Relaxed structures from a DFT study of a C dangling bond (backed by three C, a C on a Si site of the top layer) near the interface of SiO2 on the polar faces of 4H-SiC (model 4)

They can include metastable forms and reference structures, such as a clean host or a free molecule. Learned potentials proposed many of the starting structures, and made any amorphous part.

A periodic cell (C184H15O124Si236, charge -1), relaxed in HSE06:
559
Lattice="10.6704 11.089 0 -11.524 11.089 0 -0.2095 -0.4619 25.8273" pbc="T T T"
C -0.883 9.211 0.566
C -1.309 20.3 0.565
C 0.76 3.329 0.727
C -2.214 4.123 0.66
C -3.923 9.96 0.683
C 7.175 9.96 0.68
C -9.88 11.481 0.73
C 1.217 11.481 0.731
C -1.787 12.212 0.734
C 9.31 12.212 0.733
C -4.816 13.006 0.701
C 6.282 13.006 0.702
C 0.334 14.418 0.727
C -2.641 15.211 0.66
C 2.945 5.533 0.795
C -0.042 6.281 0.778
C -3.051 7.03 0.808
C -6.028 7.735 0.844
C 5.069 7.735 0.843
C -8.912 8.562 0.776
C 2.184 8.562 0.777
C -6.917 10.664 0.761
C 4.18 10.664 0.762
C -7.755 13.662 0.846
C 3.342 13.662 0.848
C -5.603 15.802 0.82
C 5.495 15.802 0.821
C 2.518 16.621 0.796
C -0.468 17.37 0.778
C -3.478 18.119 0.807
Si 1.681 6.79 1.325
Si -1.328 7.52 1.327
Si 0.804 9.744 1.327
Si -2.179 10.457 1.268
Si 8.918 10.456 1.266
Si -5.207 11.239 1.27
Si 5.89 11.238 1.27
Si -3.076 13.462 1.312
Si 8.022 13.462 1.312
Si 1.254 17.879 1.325
Si -1.754 18.609 1.326
Si 0.378 20.833 1.327
Si 0.349 1.608 1.361
Si 2.478 3.817 1.372
Si -0.504 4.57 1.357
Si -3.472 5.304 1.392
Si 4.645 6.004 1.379
Si -4.327 8.239 1.398
Si 6.771 8.239 1.396
Si -8.176 11.929 1.395
Si 2.922 11.929 1.395
Si -0.078 12.697 1.362
Si 2.051 14.905 1.374
Si -0.932 15.659 1.357
Si -3.899 16.393 1.392
Si 4.218 17.093 1.38
Si -7.256 8.97 1.535
Si 3.841 8.97 1.534
Si -6.08 14.145 1.534
Si 5.018 14.145 1.535
C 0.364 1.599 3.246
C -0.494 4.558 3.247
C 1.664 6.791 3.233
C -1.332 7.525 3.23
C 0.795 9.725 3.227
C -2.185 10.46 3.189
C 8.912 10.46 3.188
C -5.172 11.217 3.204
C 5.925 11.217 3.204
C -0.063 12.688 3.246
C -3.053 13.439 3.221
C 8.044 13.439 3.221
C -0.921 15.647 3.247
C 1.237 17.88 3.233
C -1.758 18.613 3.228
C 0.369 20.814 3.226
C 2.49 3.813 3.266
C -3.472 5.294 3.276
C 4.657 6.016 3.276
C -4.32 8.257 3.278
C 6.777 8.257 3.276
C -8.168 11.935 3.278
C 2.929 11.935 3.28
C 2.064 14.902 3.269
C -3.899 16.383 3.276
C 4.23 17.105 3.277
C -7.287 8.986 3.364
C 3.81 8.986 3.364
C -6.046 14.149 3.363
C 5.051 14.149 3.365
Si -1.774 12.193 3.849
Si 9.324 12.192 3.848
Si 0.784 3.325 3.88
Si -2.192 4.062 3.884
Si 2.933 5.541 3.876
Si -0.051 6.291 3.859
Si -3.034 7.025 3.884
Si -6.01 7.742 3.925
Si 5.088 7.741 3.925
Si 2.076 8.499 3.895
Si -0.913 9.239 3.86
Si -3.893 9.986 3.857
Si 7.205 9.985 3.857
Si -6.866 10.727 3.906
Si 4.232 10.726 3.906
Si -9.881 11.451 3.877
Si 1.216 11.451 3.877
Si -4.742 12.921 3.896
Si 6.356 12.921 3.896
Si -7.764 13.662 3.921
Si 3.333 13.662 3.923
Si 0.356 14.414 3.88
Si -2.619 15.15 3.885
Si -5.597 15.886 3.924
Si 5.5 15.887 3.924
Si 2.506 16.631 3.876
Si -0.478 17.38 3.858
Si -3.46 18.113 3.883
Si 1.65 19.588 3.896
Si -1.339 20.328 3.859
C -0.056 6.283 5.747
C -0.913 9.243 5.749
C -1.771 12.192 5.745
C 9.326 12.191 5.743
C -0.483 17.372 5.747
C -1.34 20.331 5.747
C 0.787 3.32 5.759
C -2.19 4.055 5.766
C 2.932 5.542 5.757
C -3.04 7.019 5.768
C -6.02 7.753 5.793
C 5.077 7.753 5.792
C 2.073 8.502 5.771
C -3.894 9.985 5.751
C 7.203 9.985 5.752
C -6.871 10.724 5.782
C 4.226 10.724 5.782
C -9.877 11.453 5.76
C 1.22 11.454 5.761
C -4.742 12.925 5.78
C 6.356 12.925 5.78
C -7.747 13.665 5.787
C 3.35 13.666 5.791
C 0.36 14.409 5.761
C -2.617 15.144 5.768
C -5.596 15.887 5.792
C 5.501 15.888 5.793
C 2.505 16.631 5.759
C -3.466 18.108 5.766
C 1.646 19.591 5.772
Si 2.069 2.094 6.402
Si -0.914 2.822 6.401
Si 1.222 5.046 6.382
Si -1.761 5.782 6.391
Si -4.746 6.523 6.416
Si 3.36 7.265 6.397
Si 0.365 8.008 6.391
Si -2.619 8.75 6.39
Si -5.594 9.487 6.412
Si 5.503 9.486 6.412
Si -8.586 10.23 6.399
Si 2.51 10.228 6.397
Si -0.49 10.967 6.388
Si 10.608 10.966 6.387
Si -3.466 11.697 6.41
Si 7.632 11.697 6.41
Si -6.452 12.441 6.422
Si 4.647 12.439 6.42
Si 1.64 13.183 6.401
Si -1.342 13.911 6.403
Si -4.317 14.651 6.418
Si 6.782 14.651 6.416
Si -7.312 15.394 6.398
Si 3.786 15.396 6.397
Si 0.795 16.136 6.381
Si -2.188 16.871 6.391
Si -5.173 17.612 6.415
Si 2.933 18.355 6.398
Si -0.062 19.098 6.391
Si -3.045 19.838 6.389
C -0.059 -0.117 8.272
C 2.076 2.103 8.279
C -0.913 2.82 8.298
C -3.887 3.562 8.308
C 1.225 5.043 8.261
C -1.766 5.779 8.278
C -4.759 6.522 8.295
C 6.339 6.523 8.29
C -7.737 7.264 8.28
C 3.36 7.265 8.276
C 0.365 8.008 8.281
C -2.622 8.748 8.28
C 8.475 8.748 8.278
C -5.595 9.486 8.303
C 5.502 9.486 8.307
C -8.584 10.231 8.284
C 2.513 10.23 8.284
C -0.485 10.973 8.278
C -3.467 11.698 8.3
C 7.63 11.698 8.304
C -6.45 12.437 8.308
C 4.649 12.435 8.309
C 1.646 13.192 8.282
C -1.339 13.909 8.303
C -4.315 14.65 8.309
C -7.306 15.387 8.27
C 3.791 15.39 8.272
C 0.797 16.134 8.262
C -2.193 16.868 8.278
C -0.062 19.098 8.281
Si -1.339 1.096 8.942
Si 0.795 3.329 8.92
Si -2.177 4.058 8.935
Si -5.179 4.792 8.912
Si 2.94 5.525 8.882
Si -0.053 6.267 8.886
Si -3.052 7.015 8.892
Si -6.035 7.764 8.921
Si 5.061 7.759 8.922
Si -9.014 8.504 8.896
Si 2.084 8.498 8.894
Si -0.916 9.252 8.895
Si -3.89 9.981 8.941
Si 7.21 9.979 8.939
Si -6.878 10.715 8.944
Si 4.216 10.709 8.941
Si -9.869 11.474 8.894
Si 1.229 11.469 8.893
Si -1.772 12.184 8.942
Si -4.748 12.927 8.947
Si 6.355 12.93 8.943
Si -7.736 13.671 8.913
Si 3.361 13.67 8.897
Si 0.365 14.423 8.918
Si -2.609 15.147 8.938
Si -5.611 15.881 8.914
Si 2.508 16.618 8.881
Si -0.484 17.36 8.886
Si -3.482 18.104 8.892
Si -1.343 20.343 8.895
C 2.945 5.515 10.737
C 2.512 16.602 10.744
C -1.349 1.091 10.847
C 0.79 3.335 10.805
C -2.172 4.064 10.836
C -5.186 4.785 10.793
C -0.048 6.267 10.754
C -3.059 7.014 10.757
C -6.04 7.766 10.812
C 5.057 7.765 10.813
C -9.014 8.499 10.768
C 2.083 8.495 10.767
C -0.911 9.257 10.77
C -3.886 9.981 10.841
C 7.211 9.98 10.838
C -6.877 10.705 10.838
C 4.214 10.704 10.845
C -9.866 11.486 10.752
C 1.236 11.483 10.76
C -1.778 12.181 10.845
C -4.744 12.926 10.833
C 6.355 12.933 10.838
C -7.731 13.664 10.777
C 3.366 13.665 10.764
C 0.365 14.431 10.812
C -2.603 15.152 10.839
C -5.616 15.879 10.784
C -0.477 17.358 10.755
C -3.487 18.101 10.757
C -1.338 20.347 10.769
Si 1.674 6.742 11.348
Si -1.332 7.511 11.32
Si 1.241 17.842 11.347
Si -1.763 18.603 11.32
Si 0.373 1.608 11.411
Si 2.522 3.79 11.43
Si -3.481 5.288 11.41
Si -6.471 6.03 11.39
Si 4.626 6.022 11.392
Si -4.321 8.254 11.428
Si 6.775 8.251 11.428
Si -10.284 9.765 11.355
Si 0.812 9.754 11.352
Si 2.94 11.969 11.43
Si -0.062 12.696 11.408
Si 5.044 14.148 11.44
Si 2.097 14.877 11.41
Si -3.92 16.374 11.415
Si -2.609 2.346 11.488
Si -0.461 4.578 11.495
Si -7.336 8.986 11.483
Si 3.761 8.973 11.48
Si -2.184 10.446 11.518
Si 8.917 10.447 11.517
Si -5.174 11.211 11.482
Si 5.927 11.208 11.478
Si -8.159 11.964 11.451
Si -3.049 13.434 11.493
Si -6.049 14.15 11.463
Si -0.9 15.673 11.494
C -1.341 7.51 13.134
C -1.769 18.601 13.134
C 1.71 6.687 13.184
C -10.243 9.813 13.192
C 0.854 9.804 13.192
C 1.278 17.785 13.185
C 0.361 1.615 13.269
C 2.668 3.639 13.346
C -3.521 5.275 13.291
C -6.492 6.032 13.259
C 4.606 6.021 13.263
C -4.315 8.247 13.317
C 6.781 8.243 13.316
C 2.979 12.127 13.346
C -0.077 12.702 13.264
C 2.216 14.751 13.31
C -3.956 16.361 13.293
C -2.628 2.36 13.408
C -5.179 11.215 13.385
C 5.925 11.211 13.377
C -8.111 12.155 13.377
C -3.064 13.449 13.412
C -6.243 14.09 13.389
C 4.883 14.1 13.356
C -0.433 4.608 13.491
C -7.362 8.982 13.451
C 3.736 8.973 13.45
C -2.174 10.412 13.542
C 8.925 10.413 13.538
C -0.868 15.701 13.494
C -7.739 13.66 13.696
Si -2.992 7.017 13.809
C 3.355 13.665 13.769
Si -3.421 18.099 13.808
Si -5.276 4.776 13.88
Si 2.94 5.435 13.874
Si 0.013 6.475 13.915
Si -6.009 7.715 13.919
Si 5.089 7.698 13.921
Si 1.907 8.417 13.91
Si -0.741 9.103 13.927
Si -9.829 11.523 13.876
Si 1.244 11.512 13.858
Si -5.715 15.84 13.898
Si 2.511 16.549 13.862
Si -0.419 17.572 13.92
Si 1.48 19.523 13.91
Si -1.164 20.198 13.924
Si -1.305 1.109 13.993
Si 0.892 3.286 13.968
Si -2.216 4.116 14.01
Si -6.924 10.775 13.979
Si 4.19 10.753 13.962
Si -1.748 12.199 13.994
Si -4.813 12.964 14.014
Si 6.31 12.952 14
Si 0.437 14.374 13.952
Si -2.661 15.204 14.013
Si -3.966 9.944 14.06
Si 7.14 9.936 14.056
H 3.337 13.679 14.861
C 0.389 8.01 15.129
C -0.038 19.104 15.13
O -2.656 6.981 15.42
O -3.08 18.072 15.419
O -5.439 4.897 15.509
O 2.823 5.48 15.508
O -5.731 7.499 15.535
O 5.362 7.512 15.54
O -10.05 11.526 15.52
O 1.073 11.536 15.506
O -5.857 16.003 15.526
O 2.387 16.517 15.495
O -1.055 1.206 15.627
O 0.854 3.023 15.612
O -2.479 4.357 15.635
O -6.851 10.641 15.619
O 4.243 10.669 15.606
O -1.465 12.297 15.625
O -4.577 12.989 15.645
O 6.493 13.011 15.632
O 0.46 14.106 15.596
O -2.905 15.449 15.639
O -4.334 9.854 15.691
O 6.755 9.86 15.683
Si 0.457 1.539 16.164
H 0.397 8.065 16.21
Si 0.043 12.626 16.159
H -0.033 19.166 16.211
Si -2.636 5.75 16.474
Si -5.487 6.202 16.486
Si 5.61 6.215 16.497
Si -3.067 16.843 16.477
Si -5.652 10.201 16.611
Si 5.439 10.205 16.602
Si 2.907 5.502 17.11
Si 2.471 16.58 17.101
Si -4.805 12.922 17.233
Si 6.289 12.929 17.227
O -4.052 6.021 17.274
O -4.474 17.131 17.285
O -1.316 5.753 17.396
O -1.743 16.843 17.396
O 1.45 6.098 17.54
O -6.791 6.256 17.453
O 4.313 6.272 17.474
O 1.021 17.184 17.526
O -5.286 11.434 17.578
O 5.816 11.438 17.565
O 5.087 13.942 17.573
O -5.986 13.951 17.59
O 0.139 12.544 17.749
O 0.543 1.458 17.756
O -6.229 9.188 17.768
O 4.849 9.2 17.756
O 3.201 4.12 17.901
O 2.768 15.197 17.891
Si -0.021 6.214 18.223
O -3.515 13.09 18.219
O 7.571 13.107 18.216
Si -0.448 17.304 18.221
O -0.347 7.77 18.562
Si -7.052 14.524 18.642
Si 4.04 14.522 18.645
O -0.768 18.86 18.562
O -0.598 10.387 19.133
O -1.026 21.474 19.14
Si 0.233 0.879 19.219
Si -0.188 11.968 19.214
Si -6.524 9.622 19.312
Si 4.57 9.618 19.308
O 0.037 5.256 19.549
O -7.597 10.824 19.474
O 3.508 10.828 19.478
O -7.77 13.379 19.482
O 3.325 13.38 19.488
O -0.38 16.344 19.544
Si -0.025 8.956 19.608
Si -0.448 20.045 19.611
O -6.133 15.403 19.675
O 4.968 15.402 19.665
O -0.996 1.764 19.815
O -9.52 9.008 19.762
O 1.574 9.009 19.76
O -1.411 12.86 19.806
Si -3.032 13.048 19.775
Si 8.058 13.049 19.775
O -5.154 9.997 20.026
O 5.952 9.975 20.009
O -9.941 12.039 20.113
O 1.159 12.037 20.112
O 2.242 6.469 20.242
O -7.077 8.368 20.187
O 4.014 8.365 20.181
Si -8.322 12.07 20.189
Si 2.776 12.068 20.196
O 1.822 17.56 20.239
O -3.184 3.369 20.384
O -3.608 14.457 20.381
Si -8.573 8.024 20.622
Si 2.518 8.022 20.621
O -3.571 11.846 20.737
O 7.504 11.845 20.726
Si 1.069 5.463 20.757
Si -5.084 14.98 20.845
Si 6.011 14.984 20.845
Si 0.649 16.553 20.754
O -2.857 9.275 20.952
O 8.248 9.282 20.954
O -0.535 8.496 21.076
Si -4.042 10.346 21.098
Si 7.05 10.339 21.09
O -0.959 19.58 21.078
O 1.78 4.161 21.41
O 1.361 15.252 21.408
O -5.719 13.699 21.593
O 5.371 13.705 21.592
O -2.521 6.757 21.742
O -2.95 17.848 21.742
Si -1.946 8.267 21.805
O -7.882 12.192 21.759
O 3.214 12.192 21.764
Si -2.371 19.356 21.806
O -4.546 5.149 21.857
O -4.969 16.232 21.861
O 0.378 6.188 22.029
O -0.044 17.276 22.026
O -8.957 8.21 22.202
O 2.138 8.211 22.201
Si -6.954 13.272 22.515
Si 4.142 13.273 22.52
O -4.553 10.071 22.618
O 6.534 10.064 22.608
Si -3.613 6.108 22.752
Si -4.039 17.195 22.752
Si 2.429 4.373 22.897
O -7.74 14.624 22.93
O 3.354 14.622 22.94
Si 2.001 15.463 22.9
Si 1.377 7.027 23.021
Si 0.951 18.116 23.021
O 2.589 5.951 23.302
O 2.164 17.04 23.303
O -4.468 7.379 23.378
O 6.629 7.377 23.38
O -1.898 8.573 23.409
O -2.325 19.662 23.41
Si -4.857 8.944 23.746
Si 6.238 8.942 23.744
O -2.878 5.173 23.896
O -6.328 12.665 23.89
O 4.773 12.663 23.89
O -3.3 16.263 23.898
O -6.461 9.034 23.974
O 4.634 9.031 23.974
O 0.973 1.425 24.134
O -0.977 3.27 24.113
O 1.482 3.907 24.092
O -0.015 10.061 24.096
O 0.551 12.516 24.135
O -3.872 13.641 24.073
O 7.227 13.641 24.073
O -1.406 14.354 24.113
O 1.049 15 24.09
O -0.44 21.148 24.095
O 0.334 7.472 24.177
O -8.556 10.746 24.17
O 2.541 10.745 24.17
O -0.093 18.559 24.175
Si -0.718 8.681 24.525
Si -1.144 19.77 24.525
Si -2.449 3.738 24.595
Si -2.877 14.826 24.596
Si 0.468 2.846 24.709
Si -10.053 11.094 24.705
Si 1.044 11.094 24.706
Si 0.04 13.935 24.709
Si -7.634 9.626 24.902
Si 3.462 9.625 24.903
Si -5.258 13.375 24.878
Si 5.841 13.375 24.88
O -4.066 9.446 25.07
O 7.028 9.451 25.066
O -8.647 8.335 25.233
O 2.45 8.335 25.234
O -5.78 14.931 25.247
O 5.318 14.929 25.248
H 2.767 5.08 25.532
H -0.252 5.807 25.512
H -3.299 6.562 25.545
H -1.987 11.763 25.463
H 9.111 11.764 25.462
H 2.34 16.168 25.533
H -0.678 16.896 25.512
H -3.726 17.65 25.544
H -6.298 7.283 25.58
H 4.798 7.283 25.579
H -7.896 13.209 25.581
H 3.201 13.21 25.583
